Relaxed structures from a DFT study of these cases:
- MoCl5 adsorbed on a full inhibitor layer of acetylacetone (enol) (bound by Hacac + OH* → C5H7O2* + H2O; 2.8 per nm²) on Cu2O(100) with 5.6 bridging OH per nm² (a model of copper's native oxide)
- the reaction [C5H7O2]* + MoCl5 → Cl* + [C5H7O2]MoCl4* at a full inhibitor layer of acetylacetone (enol) (bound by Hacac + OH* → C5H7O2* + H2O; 2.8 per nm²) on Cu2O(100) with 5.6 bridging OH per nm² (a model of copper's native oxide)
- the reaction O-H* + MoCl5 → O-MoCl4* + HCl at a full inhibitor layer of acetylacetone (enol) (bound by Hacac + OH* → C5H7O2* + H2O; 2.8 per nm²) on Cu2O(100) with 5.6 bridging OH per nm² (a model of copper's native oxide)
- MoCl5 adsorbed on a full inhibitor layer of acetylacetone (enol) (bound by Hacac + OH* → C5H7O2* + H2O; 2.8 per nm²), less one molecule per cell, on Cu2O(100) with 5.6 bridging OH per nm² (a model of copper's native oxide)
- the reaction O-H* + MoCl5 → O-MoCl4* + HCl at a full inhibitor layer of acetylacetone (enol) (bound by Hacac + OH* → C5H7O2* + H2O; 2.8 per nm²), less one molecule per cell, on Cu2O(100) with 5.6 bridging OH per nm² (a model of copper's native oxide)
- the reaction [C5H7O2]* + MoCl5 → Cl* + [C5H7O2]MoCl4* at a full inhibitor layer of acetylacetone (enol) (bound by Hacac + OH* → C5H7O2* + H2O; 2.8 per nm²), less one molecule per cell, on Cu2O(100) with 5.6 bridging OH per nm² (a model of copper's native oxide)

They can include metastable forms and reference structures, such as a clean host or a free molecule. Learned potentials proposed many of the starting structures, and made any amorphous part.

A slab (C20Cl4Cu64H39MoO44, net moment 1 μB), relaxed in r2SCAN+rVV10 with the first 56 atoms held:
172
Lattice="11.9648 0 0 0 11.9648 0 0 0 30" pbc="T T F"
H 2.984 0.804 6.008
H 8.967 0.816 6.012
H 5.975 3.802 6.002
H 11.955 3.81 6.005
H 2.991 6.791 6.003
H 8.97 6.787 6
H 5.982 9.79 6.003
H 11.963 9.783 6.015
O 5.976 2.989 6.521
O 11.957 2.994 6.521
O 2.989 5.976 6.522
O 8.971 5.975 6.521
O 5.98 8.975 6.521
O 11.962 8.967 6.53
O 2.984 11.954 6.526
O 8.966 11.963 6.525
Cu 1.565 0.014 7.71
Cu 4.402 0.014 7.711
Cu 7.549 0.019 7.712
Cu 10.384 0.017 7.71
Cu 1.411 3.013 7.706
Cu 4.558 3.011 7.706
Cu 7.394 3.013 7.707
Cu 10.54 3.014 7.707
Cu 1.57 6.001 7.707
Cu 4.406 5.999 7.709
Cu 7.552 5.999 7.706
Cu 10.388 6.001 7.708
Cu 1.416 8.988 7.714
Cu 4.563 8.997 7.707
Cu 7.397 8.995 7.708
Cu 10.542 8.988 7.713
O 5.975 0.001 8.656
O 2.984 2.989 8.651
O 8.967 2.991 8.653
O 5.98 5.982 8.652
O 11.962 5.983 8.652
O 2.992 8.972 8.655
O 8.968 8.971 8.656
O 11.957 11.963 8.655
Cu 2.983 1.487 9.713
Cu 5.978 1.505 9.71
Cu 8.969 1.488 9.714
Cu 11.959 1.503 9.708
Cu 2.985 4.491 9.708
Cu 5.98 4.481 9.716
Cu 8.97 4.493 9.71
Cu 11.96 4.482 9.714
Cu 2.989 7.469 9.715
Cu 5.978 7.486 9.708
Cu 8.969 7.469 9.718
Cu 11.961 7.485 9.71
Cu 2.986 10.476 9.71
Cu 5.977 10.463 9.717
Cu 8.969 10.476 9.71
Cu 11.958 10.46 9.715
O 3.058 0 10.776
O 0.017 2.996 10.809
O 6.095 2.985 10.794
O 3.027 5.981 10.797
O 8.856 5.972 10.779
O 5.961 8.969 10.78
O 11.937 8.97 10.774
O 8.905 11.959 10.805
Cu 1.523 0.14 11.775
Cu 10.46 0.087 11.79
Cu 10.4 5.888 11.77
Cu 1.509 8.91 11.792
Cu 10.395 8.978 11.782
Cu 10.506 2.87 11.925
Cu 1.542 3.148 11.865
Cu 4.608 3.099 11.869
Cu 7.364 5.948 11.859
Cu 1.516 5.961 11.855
Cu 4.521 8.929 11.913
Cu 7.426 9.003 11.869
Cu 4.535 11.902 11.878
Cu 7.418 11.881 11.896
Cu 7.509 2.746 11.98
Cu 4.464 6 11.95
O 0.016 0.315 12.807
O 11.909 5.855 12.798
O 3.093 3.312 12.89
O 2.982 8.858 12.885
O 8.925 9.029 12.899
O 9.04 2.554 13.01
O 5.947 5.895 13.028
O 5.971 11.892 13.022
Cu 0.075 10.586 13.545
Cu 6.242 4.118 13.647
Cu 11.887 7.502 13.614
Cu 3.064 1.634 13.67
Cu 5.764 1.709 13.681
Cu 8.878 4.249 13.732
Cu 8.929 7.356 13.674
Cu 6.139 7.593 13.735
Cu 2.907 10.54 13.659
Cu 9.442 10.559 13.782
Cu 0.368 1.77 13.895
Cu 0.305 4.477 13.987
Cu 3.071 4.829 13.996
Cu 3.037 7.46 14.112
Cu 5.767 10.428 14.145
O 11.962 9.059 14.586
O 2.854 0.114 14.685
Cu 9.796 2.015 14.659
O 8.918 5.819 14.7
H 0.878 9.059 15.022
O 6.128 8.861 15.136
O 10.075 11.692 15.134
O 0.866 3.103 15.153
H 9.778 5.791 15.176
O 3.265 6.109 15.415
H 3.561 11.949 15.354
Cl 5.36 3.133 15.521
Cl 7.455 0.834 15.62
O 11.426 5.529 15.675
O 2.377 8.834 15.688
H 10.114 9.152 15.957
H 6.019 6.382 16.108
O 4.886 11.219 16.207
H 7.615 7.046 16.329
H 8.494 9.817 16.252
O 10.329 2.244 16.445
C 6.048 8.493 16.392
C 10.034 11.253 16.35
C 0.993 3.129 16.453
H 2.634 1.794 16.614
C 9.543 9.855 16.572
H 1.063 1.032 16.748
C 3.104 6.181 16.712
C 6.582 7.129 16.681
C 11.733 5.261 16.867
C 2.097 8.464 16.86
C 1.634 1.919 17.038
H 3.372 4.088 17.016
C 4.837 10.509 17.24
C 0.594 4.18 17.252
H 0.18 9.208 17.314
C 10.341 0.081 17.445
Mo 6.648 2.085 17.398
C 2.535 7.239 17.399
C 5.497 9.26 17.389
C 10.397 1.486 17.455
C 3.621 5.03 17.492
H 4.712 5.088 17.528
H 1.446 10.403 17.484
H 11.069 7.144 17.618
H 9.586 9.567 17.623
O 7.692 3.33 17.723
H 6.53 6.884 17.74
C 1.203 9.358 17.671
C 11.104 6.103 17.942
H 1.713 1.979 18.122
H 10.07 5.765 18.071
H 3.321 11.736 18.128
H 0.807 4.081 18.307
H 5.458 8.807 18.371
C 4.048 10.985 18.429
H 10.311 11.565 18.414
H 3.249 5.031 18.514
H 2.391 7.084 18.46
Cl 4.755 2.35 18.709
H 10.334 3.225 18.702
H 1.231 9.14 18.739
Cl 7.298 0.394 18.846
C 10.484 2.154 18.803
H 11.616 6.021 18.9
H 3.556 10.154 18.934
H 4.734 11.449 19.141
H 11.461 1.965 19.255
H 9.73 1.739 19.472

A slab (C20Cu64H40O44), relaxed in r2SCAN+rVV10 with the first 56 atoms held:
168
Lattice="11.9648 0 0 0 11.9648 0 0 0 27.5" pbc="T T F"
H 2.984 0.804 6.008
H 8.967 0.816 6.012
H 5.975 3.802 6.002
H 11.955 3.81 6.005
H 2.991 6.791 6.003
H 8.97 6.787 6
H 5.982 9.79 6.003
H 11.963 9.783 6.015
O 5.976 2.989 6.521
O 11.957 2.994 6.521
O 2.989 5.976 6.522
O 8.971 5.975 6.521
O 5.98 8.975 6.521
O 11.962 8.967 6.53
O 2.984 11.954 6.526
O 8.966 11.963 6.525
Cu 1.565 0.014 7.71
Cu 4.402 0.014 7.711
Cu 7.549 0.019 7.711
Cu 10.384 0.017 7.71
Cu 1.411 3.013 7.706
Cu 4.558 3.011 7.706
Cu 7.394 3.013 7.707
Cu 10.54 3.014 7.707
Cu 1.57 6.001 7.706
Cu 4.406 5.999 7.708
Cu 7.552 5.999 7.706
Cu 10.388 6.001 7.708
Cu 1.416 8.988 7.714
Cu 4.563 8.997 7.706
Cu 7.397 8.995 7.708
Cu 10.542 8.988 7.713
O 5.975 0.001 8.656
O 2.984 2.989 8.651
O 8.967 2.991 8.653
O 5.98 5.982 8.652
O 11.962 5.983 8.652
O 2.992 8.972 8.655
O 8.968 8.971 8.656
O 11.957 11.963 8.655
Cu 2.983 1.487 9.713
Cu 5.978 1.505 9.71
Cu 8.969 1.488 9.714
Cu 11.959 1.503 9.708
Cu 2.985 4.491 9.708
Cu 5.98 4.481 9.716
Cu 8.97 4.493 9.71
Cu 11.96 4.482 9.714
Cu 2.989 7.469 9.715
Cu 5.978 7.486 9.708
Cu 8.969 7.469 9.718
Cu 11.961 7.485 9.71
Cu 2.986 10.476 9.71
Cu 5.977 10.463 9.717
Cu 8.969 10.476 9.71
Cu 11.958 10.46 9.715
O 6.04 2.991 10.789
O 11.903 2.989 10.787
O 2.946 5.976 10.789
O 9.021 5.978 10.791
O 0.057 8.971 10.792
O 5.923 8.97 10.79
O 3.027 11.962 10.789
O 8.934 11.962 10.79
Cu 4.52 2.952 11.819
Cu 7.508 5.945 11.833
Cu 10.506 8.936 11.828
Cu 1.518 11.928 11.836
Cu 7.496 0.002 11.931
Cu 1.424 2.98 11.853
Cu 7.523 2.981 11.886
Cu 10.479 2.992 11.945
Cu 1.512 5.983 11.934
Cu 4.43 5.97 11.861
Cu 10.508 5.973 11.881
Cu 1.54 8.959 11.89
Cu 4.495 8.969 11.946
Cu 7.41 8.963 11.858
Cu 4.519 11.955 11.872
Cu 10.411 11.953 11.871
O 2.978 2.953 12.819
O 5.973 5.947 12.847
O 8.963 8.937 12.829
O 11.953 11.93 12.858
O 8.987 2.97 13
O 0.015 5.97 12.983
O 3.004 8.946 13.006
O 5.993 11.949 12.97
Cu 3.034 1.419 13.817
Cu 0.066 1.527 13.811
Cu 6.03 4.403 13.832
Cu 3.082 4.506 13.784
Cu 9.011 7.401 13.827
Cu 6.045 7.507 13.804
Cu 0.06 10.386 13.842
Cu 9.041 10.487 13.801
Cu 6.002 1.594 13.872
Cu 8.988 4.588 13.888
Cu 0.032 7.579 13.886
Cu 3.009 10.568 13.884
Cu 8.981 1.415 14.031
Cu 0.011 4.422 14.023
Cu 3.006 7.4 14.05
Cu 5.996 10.404 14.014
O 3.072 0.052 15.044
O 0.106 2.866 15.116
O 6.057 3.026 15.051
O 3.131 5.823 15.11
O 9.041 6.033 15.054
O 6.086 8.848 15.106
O 0.095 9.012 15.064
O 9.085 11.815 15.114
H 3.969 0.031 15.433
H 6.952 2.999 15.444
H 9.937 6.013 15.445
H 0.991 8.983 15.455
O 8.614 2.522 15.908
O 11.614 5.548 15.896
O 2.642 8.478 15.949
O 5.647 11.532 15.883
H 2.809 3.528 16.321
H 11.777 0.619 16.425
H 1.521 1.008 16.404
C 0.228 2.7 16.404
H 4.507 3.939 16.407
C 3.198 5.614 16.396
H 5.728 6.611 16.417
H 7.447 6.958 16.394
C 6.195 8.679 16.395
H 8.799 9.554 16.391
H 10.504 9.954 16.41
C 9.202 11.638 16.401
C 0.557 1.31 16.833
C 3.518 4.215 16.795
C 6.491 7.283 16.824
C 9.529 10.246 16.822
C 5.785 11.062 17.038
C 8.764 2.047 17.061
C 11.759 5.078 17.051
C 2.72 7.968 17.094
C 9.065 0.689 17.333
C 0.095 3.721 17.33
C 3.016 6.605 17.345
C 6.073 9.703 17.319
H 5.975 1.023 17.926
H 0.581 1.211 17.917
H 3.483 4.077 17.874
H 11.939 7.005 17.942
H 6.512 7.182 17.908
H 9.531 10.136 17.906
H 9.03 3.947 17.978
H 1.552 9.437 18.099
C 5.577 0.045 18.193
C 8.565 2.991 18.219
C 11.55 6.023 18.208
H 7.492 3.174 18.337
C 2.479 8.883 18.267
H 3.288 9.617 18.301
H 4.5 0.163 18.352
H 9.194 0.406 18.369
H 0.226 3.444 18.368
H 10.473 6.133 18.374
H 3.089 6.295 18.379
H 6.197 9.425 18.358
H 0.042 5.67 19.133
H 6.027 11.657 19.12
H 8.959 2.605 19.159
H 2.428 8.357 19.22

A slab (C20Cl5Cu64H40MoO44, net moment 3.1 μB), relaxed in r2SCAN+rVV10 with the first 56 atoms held:
174
Lattice="11.9648 0 0 0 11.9648 0 0 0 30" pbc="T T F"
H 2.984 0.804 6.008
H 8.967 0.816 6.012
H 5.975 3.802 6.002
H 11.955 3.81 6.005
H 2.991 6.791 6.003
H 8.97 6.787 6
H 5.982 9.79 6.003
H 11.963 9.783 6.015
O 5.976 2.989 6.521
O 11.957 2.994 6.521
O 2.989 5.976 6.522
O 8.971 5.975 6.521
O 5.98 8.975 6.521
O 11.962 8.967 6.53
O 2.984 11.954 6.526
O 8.966 11.963 6.525
Cu 1.565 0.014 7.71
Cu 4.402 0.014 7.711
Cu 7.549 0.019 7.712
Cu 10.384 0.017 7.71
Cu 1.411 3.013 7.706
Cu 4.558 3.011 7.706
Cu 7.394 3.013 7.707
Cu 10.54 3.014 7.707
Cu 1.57 6.001 7.707
Cu 4.406 5.999 7.709
Cu 7.552 5.999 7.706
Cu 10.388 6.001 7.708
Cu 1.416 8.988 7.714
Cu 4.563 8.997 7.707
Cu 7.397 8.995 7.708
Cu 10.542 8.988 7.713
O 5.975 0.001 8.656
O 2.984 2.989 8.651
O 8.967 2.991 8.653
O 5.98 5.982 8.652
O 11.962 5.983 8.652
O 2.992 8.972 8.655
O 8.968 8.971 8.656
O 11.957 11.963 8.655
Cu 2.983 1.487 9.713
Cu 5.978 1.505 9.71
Cu 8.969 1.488 9.714
Cu 11.959 1.503 9.708
Cu 2.985 4.491 9.708
Cu 5.98 4.481 9.716
Cu 8.97 4.493 9.71
Cu 11.96 4.482 9.714
Cu 2.989 7.469 9.715
Cu 5.978 7.486 9.708
Cu 8.969 7.469 9.718
Cu 11.961 7.485 9.71
Cu 2.986 10.476 9.71
Cu 5.977 10.463 9.717
Cu 8.969 10.476 9.71
Cu 11.958 10.46 9.715
O 8.89 0.004 10.796
O 6.056 2.993 10.767
O 11.894 2.991 10.786
O 2.961 5.973 10.793
O 8.963 5.976 10.796
O 0.078 8.969 10.792
O 5.907 8.969 10.79
O 3.068 11.961 10.796
Cu 10.4 0 11.83
Cu 4.521 2.941 11.757
Cu 1.437 2.962 11.821
Cu 7.457 8.988 11.753
Cu 10.516 8.966 11.814
Cu 1.517 11.944 11.785
Cu 7.521 2.986 11.869
Cu 10.46 3.04 11.932
Cu 1.493 5.968 11.897
Cu 10.459 5.968 11.872
Cu 4.427 6.091 11.893
Cu 7.465 6.111 11.865
Cu 1.541 8.908 11.921
Cu 4.429 8.936 11.874
Cu 4.552 11.855 11.914
Cu 7.448 11.908 11.959
O 3 2.912 12.764
O 8.957 9.015 12.79
O 11.948 11.961 12.807
O 11.955 5.977 12.938
O 5.95 6.235 12.91
O 8.969 3.035 12.983
O 3.019 8.869 13.031
O 5.99 11.728 13.01
Cu 5.954 4.532 13.645
Cu 3.111 4.485 13.689
Cu 2.89 1.394 13.779
Cu 5.985 1.419 13.75
Cu 0.029 1.523 13.821
Cu 8.91 7.508 13.816
Cu 0.009 10.417 13.81
Cu 9.099 10.513 13.824
Cu 8.898 4.66 13.854
Cu 11.945 7.577 13.859
Cu 2.847 10.484 13.87
Cu 8.842 1.482 14.014
Cu 11.783 4.449 13.995
Cu 2.962 7.393 14.16
Cu 5.804 7.289 14.405
O 5.942 3.018 14.7
O 2.579 11.963 14.909
O 8.889 6.118 15.006
O 11.947 9.024 15.012
O 11.887 2.897 15.081
O 3.037 5.734 15.069
O 9.11 11.894 15.059
H 6.744 3.016 15.256
H 9.783 6.107 15.408
H 0.833 8.98 15.495
O 8.521 2.651 15.743
H 3.102 11.929 15.73
O 11.426 5.616 15.766
H 2.471 3.357 15.97
H 5.551 5.381 16.042
O 2.396 8.277 16.084
O 5.731 7.96 16.168
Cu 5.687 9.839 16.242
H 11.96 0.649 16.29
H 4.162 3.64 16.313
C 2.935 5.388 16.331
H 10.316 9.944 16.341
C 0.018 2.785 16.385
H 7.237 5.703 16.397
C 9.274 11.809 16.36
Cl 5.91 11.944 16.368
C 3.149 3.941 16.603
H 8.586 9.846 16.688
H 1.519 1.368 16.759
C 6.227 5.736 16.826
C 0.436 1.453 16.884
C 8.805 2.239 16.905
C 11.471 5.167 16.946
C 9.495 10.433 16.88
C 9.227 0.926 17.209
C 5.897 7.142 17.181
C 2.341 7.659 17.18
C 11.786 3.83 17.268
C 2.65 6.28 17.338
H 2.984 3.679 17.646
H 8.691 4.211 17.705
H 6.162 5.064 17.679
H 11.492 7.112 17.814
H 0.206 1.311 17.937
C 11.111 6.119 18.05
H 9.683 10.432 17.951
Cl 2.985 11.598 17.952
C 8.599 3.183 18.05
H 10.019 6.198 18.095
H 1.125 9.123 18.15
H 9.398 0.709 18.252
H 11.867 3.579 18.317
H 2.598 5.873 18.339
H 7.584 3.029 18.433
C 1.919 8.419 18.403
C 5.824 7.482 18.525
O 5.278 9.765 18.487
H 2.758 9.031 18.743
Mo 5.142 11.89 18.842
Cl 5.168 2.236 18.855
H 9.289 2.987 18.87
H 11.466 5.793 19.026
H 6.004 6.655 19.197
H 1.606 7.765 19.216
C 5.548 8.709 19.154
Cl 7.327 11.598 19.627
C 5.551 8.758 20.642
H 4.556 9.04 20.994
H 6.217 9.552 20.985
Cl 4.239 11.803 20.994
H 5.842 7.805 21.077

A slab (C20Cl5Cu64H40MoO44, net moment 3 μB), relaxed in r2SCAN+rVV10 with the first 56 atoms held:
174
Lattice="11.9648 0 0 0 11.9648 0 0 0 30" pbc="T T F"
H 2.984 0.804 6.008
H 8.967 0.816 6.012
H 5.975 3.802 6.002
H 11.955 3.81 6.005
H 2.991 6.791 6.003
H 8.97 6.787 6
H 5.982 9.79 6.003
H 11.963 9.783 6.015
O 5.976 2.989 6.521
O 11.957 2.994 6.521
O 2.989 5.976 6.522
O 8.971 5.975 6.521
O 5.98 8.975 6.521
O 11.962 8.967 6.53
O 2.984 11.954 6.526
O 8.966 11.963 6.525
Cu 1.565 0.014 7.71
Cu 4.402 0.014 7.711
Cu 7.549 0.019 7.712
Cu 10.384 0.017 7.71
Cu 1.411 3.013 7.706
Cu 4.558 3.011 7.706
Cu 7.394 3.013 7.707
Cu 10.54 3.014 7.707
Cu 1.57 6.001 7.707
Cu 4.406 5.999 7.709
Cu 7.552 5.999 7.706
Cu 10.388 6.001 7.708
Cu 1.416 8.988 7.714
Cu 4.563 8.997 7.707
Cu 7.397 8.995 7.708
Cu 10.542 8.988 7.713
O 5.975 0.001 8.656
O 2.984 2.989 8.651
O 8.967 2.991 8.653
O 5.98 5.982 8.652
O 11.962 5.983 8.652
O 2.992 8.972 8.655
O 8.968 8.971 8.656
O 11.957 11.963 8.655
Cu 2.983 1.487 9.713
Cu 5.978 1.505 9.71
Cu 8.969 1.488 9.714
Cu 11.959 1.503 9.708
Cu 2.985 4.491 9.708
Cu 5.98 4.481 9.716
Cu 8.97 4.493 9.71
Cu 11.96 4.482 9.714
Cu 2.989 7.469 9.715
Cu 5.978 7.486 9.708
Cu 8.969 7.469 9.718
Cu 11.961 7.485 9.71
Cu 2.986 10.476 9.71
Cu 5.977 10.463 9.717
Cu 8.969 10.476 9.71
Cu 11.958 10.46 9.715
O 8.89 0.004 10.796
O 6.062 2.994 10.767
O 11.878 2.991 10.783
O 2.964 5.973 10.794
O 8.957 5.975 10.796
O 0.081 8.969 10.792
O 5.899 8.97 10.79
O 3.081 11.96 10.795
Cu 4.52 2.943 11.746
Cu 7.455 8.983 11.744
Cu 1.425 2.958 11.808
Cu 10.516 8.959 11.811
Cu 1.532 11.93 11.786
Cu 10.404 11.947 11.825
Cu 7.523 2.988 11.873
Cu 10.448 3.039 11.933
Cu 1.494 5.97 11.898
Cu 10.454 5.972 11.872
Cu 4.427 6.093 11.899
Cu 7.463 6.111 11.873
Cu 1.539 8.907 11.927
Cu 4.42 8.93 11.873
Cu 4.563 11.848 11.916
Cu 7.455 11.906 11.967
O 2.992 2.906 12.742
O 8.955 8.998 12.783
O 11.956 11.932 12.797
O 11.952 5.986 12.935
O 5.948 6.242 12.921
O 8.965 3.031 12.993
O 3.014 8.86 13.038
O 5.997 11.723 13.02
Cu 5.982 1.418 13.748
Cu 3.11 4.474 13.676
Cu 5.945 4.537 13.65
Cu 2.927 1.384 13.757
Cu 0.026 1.507 13.788
Cu 8.914 7.496 13.819
Cu 0.012 10.4 13.816
Cu 9.077 10.498 13.817
Cu 8.902 4.656 13.864
Cu 11.945 7.58 13.866
Cu 2.888 10.478 13.88
Cu 8.799 1.47 14.012
Cu 11.769 4.452 13.98
Cu 2.951 7.377 14.161
Cu 5.797 7.279 14.426
O 5.933 3.017 14.698
O 2.691 0.001 14.925
O 11.876 2.885 15.042
O 8.89 6.113 15.019
O 11.949 9.019 15.03
O 3.034 5.712 15.065
O 9.059 11.876 15.056
H 6.734 3.017 15.255
H 9.782 6.101 15.427
H 0.838 8.973 15.508
O 8.507 2.638 15.741
H 3.301 11.95 15.681
O 11.43 5.591 15.775
H 2.473 3.326 15.963
H 5.545 5.363 16.074
O 2.4 8.251 16.089
O 5.711 7.951 16.188
H 11.811 0.626 16.265
C 0.013 2.748 16.343
H 4.165 3.616 16.296
C 2.932 5.36 16.326
Cu 5.627 9.828 16.269
H 7.226 5.718 16.417
H 10.296 9.943 16.354
C 9.219 11.786 16.357
Cl 5.843 11.936 16.397
H 1.456 1.232 16.558
C 3.152 3.912 16.593
H 8.559 9.804 16.637
C 0.403 1.395 16.806
C 8.781 2.222 16.904
C 11.498 5.127 16.947
C 6.219 5.734 16.853
C 9.446 10.408 16.869
C 9.174 0.9 17.209
C 11.806 3.78 17.245
C 5.865 7.135 17.204
C 2.339 7.628 17.183
C 2.646 6.248 17.336
H 2.993 3.648 17.635
H 8.706 4.199 17.689
H 6.171 5.064 17.709
H 11.435 7.08 17.795
H 0.273 1.264 17.877
H 9.597 10.398 17.946
C 8.603 3.176 18.045
Cl 2.946 11.635 18.04
C 11.171 6.062 18.075
H 10.089 6.038 18.246
H 1.056 9.023 18.162
H 9.342 0.68 18.253
H 11.902 3.514 18.289
H 2.596 5.837 18.334
H 7.592 3.04 18.443
C 1.912 8.388 18.403
C 5.756 7.471 18.546
O 5.209 9.757 18.515
H 2.712 9.075 18.688
Cl 5.192 2.233 18.894
H 9.302 2.977 18.857
Mo 5.117 11.891 18.888
H 11.66 5.78 19.007
H 5.922 6.643 19.22
H 1.676 7.739 19.244
C 5.463 8.694 19.177
Cl 7.306 11.529 19.628
C 5.429 8.733 20.665
H 4.443 9.063 20.996
H 6.127 9.492 21.025
H 5.667 7.766 21.101
Cl 4.271 11.841 21.06

A slab (C15Cl5Cu64H34MoO43, net moment 1 μB), relaxed in r2SCAN+rVV10 with the first 56 atoms held:
162
Lattice="11.9648 0 0 0 11.9648 0 0 0 27.5" pbc="T T F"
H 2.984 0.804 6.008
H 8.967 0.816 6.012
H 5.975 3.802 6.002
H 11.955 3.81 6.005
H 2.991 6.791 6.003
H 8.97 6.787 6
H 5.982 9.79 6.003
H 11.963 9.783 6.015
O 5.976 2.989 6.521
O 11.957 2.994 6.521
O 2.989 5.976 6.522
O 8.971 5.975 6.521
O 5.98 8.975 6.521
O 11.962 8.967 6.53
O 2.984 11.954 6.526
O 8.966 11.963 6.525
Cu 1.565 0.014 7.71
Cu 4.402 0.014 7.711
Cu 7.549 0.019 7.711
Cu 10.384 0.017 7.71
Cu 1.411 3.013 7.706
Cu 4.558 3.011 7.706
Cu 7.394 3.013 7.707
Cu 10.54 3.014 7.707
Cu 1.57 6.001 7.706
Cu 4.406 5.999 7.708
Cu 7.552 5.999 7.706
Cu 10.388 6.001 7.708
Cu 1.416 8.988 7.714
Cu 4.563 8.997 7.706
Cu 7.397 8.995 7.708
Cu 10.542 8.988 7.713
O 5.975 0.001 8.656
O 2.984 2.989 8.651
O 8.967 2.991 8.653
O 5.98 5.982 8.652
O 11.962 5.983 8.652
O 2.992 8.972 8.655
O 8.968 8.971 8.656
O 11.957 11.963 8.655
Cu 2.983 1.487 9.713
Cu 5.978 1.505 9.71
Cu 8.969 1.488 9.714
Cu 11.959 1.503 9.708
Cu 2.985 4.491 9.708
Cu 5.98 4.481 9.716
Cu 8.97 4.493 9.71
Cu 11.96 4.482 9.714
Cu 2.989 7.469 9.715
Cu 5.978 7.486 9.708
Cu 8.969 7.469 9.718
Cu 11.961 7.485 9.71
Cu 2.986 10.476 9.71
Cu 5.977 10.463 9.717
Cu 8.969 10.476 9.71
Cu 11.958 10.46 9.715
O 0.007 2.992 10.791
O 6.003 2.995 10.781
O 3.006 5.973 10.798
O 8.943 5.978 10.78
O 5.97 8.967 10.8
O 11.895 8.969 10.786
O 3.005 11.961 10.777
O 8.989 11.963 10.798
Cu 7.498 2.829 11.839
Cu 4.506 2.928 11.839
Cu 10.444 5.922 11.844
Cu 1.451 8.924 11.821
Cu 4.508 11.908 11.826
Cu 7.478 11.912 11.833
Cu 1.522 11.956 11.845
Cu 10.435 0.018 11.939
Cu 10.503 2.902 11.885
Cu 1.477 2.976 11.891
Cu 1.533 5.932 11.899
Cu 4.468 6.026 11.914
Cu 7.451 6.062 11.852
Cu 4.471 8.934 11.875
Cu 7.424 9.085 11.93
Cu 10.401 9.059 11.866
O 0.036 0.058 12.906
O 8.991 2.73 12.896
O 3.008 2.886 12.899
O 11.953 5.868 12.882
O 2.937 8.874 12.891
O 5.994 11.83 12.89
O 5.984 6.101 12.956
O 8.935 9.217 12.958
Cu 8.882 4.398 13.669
Cu 8.853 7.522 13.731
Cu 5.922 1.484 13.776
Cu 3.221 4.453 13.823
Cu 6.019 4.462 13.787
Cu 11.962 7.473 13.776
Cu 0.087 10.407 13.772
Cu 2.97 10.475 13.821
Cu 3.106 1.337 13.885
Cu 0.264 1.565 13.923
Cu 2.951 7.323 13.949
Cu 5.683 10.291 13.898
Cu 0.083 4.405 14.023
Cu 5.805 7.612 13.992
Cu 9.374 1.358 14.111
Cu 9.408 10.552 14.204
O 8.791 5.926 14.667
O 6.018 2.974 14.863
O 0.084 8.944 14.877
O 3.024 11.869 15.039
O 3.265 5.823 15.086
O 0.413 2.94 15.174
H 9.584 5.934 15.237
O 9.974 0.03 15.322
H 6.908 2.914 15.272
H 0.98 8.916 15.279
O 5.428 8.952 15.267
H 4.49 8.863 15.533
H 3.782 11.773 15.636
O 8.594 2.504 15.66
O 11.292 5.492 15.733
O 2.559 8.442 15.797
Cl 8.65 8.861 16.002
Cl 6.721 11.572 15.998
H 3.259 3.531 16.265
C 3.223 5.658 16.388
H 0.707 0.766 16.496
C 0.492 2.889 16.485
C 10.067 0.133 16.628
H 11.344 10.388 16.627
H 4.78 4.272 16.701
H 2.168 1.638 16.859
C 8.829 2.289 16.885
C 3.699 4.332 16.867
C 11.449 5.136 16.929
C 2.351 7.918 16.935
C 1.087 1.637 17.033
Mo 6.552 9.428 17.116
C 0.098 3.913 17.316
C 2.781 6.618 17.272
C 10.759 10.979 17.33
C 9.589 1.201 17.362
H 8.146 4.238 17.436
H 10.514 6.946 17.586
Cl 6.291 7.151 17.552
H 0.486 8.497 17.729
H 1.72 9.764 17.784
H 10.011 10.324 17.785
C 8.207 3.237 17.866
H 3.481 4.172 17.92
C 1.545 8.7 17.924
C 10.936 6.038 18.015
Cl 4.474 10.126 17.992
H 0.901 1.531 18.099
H 7.182 2.898 18.056
H 11.389 11.363 18.133
H 2.731 6.328 18.312
H 9.751 1.146 18.431
H 0.213 3.738 18.378
H 10.163 5.527 18.594
H 11.739 6.288 18.712
H 8.73 3.255 18.821
H 1.768 8.416 18.951
Cl 7.656 10.063 19.03
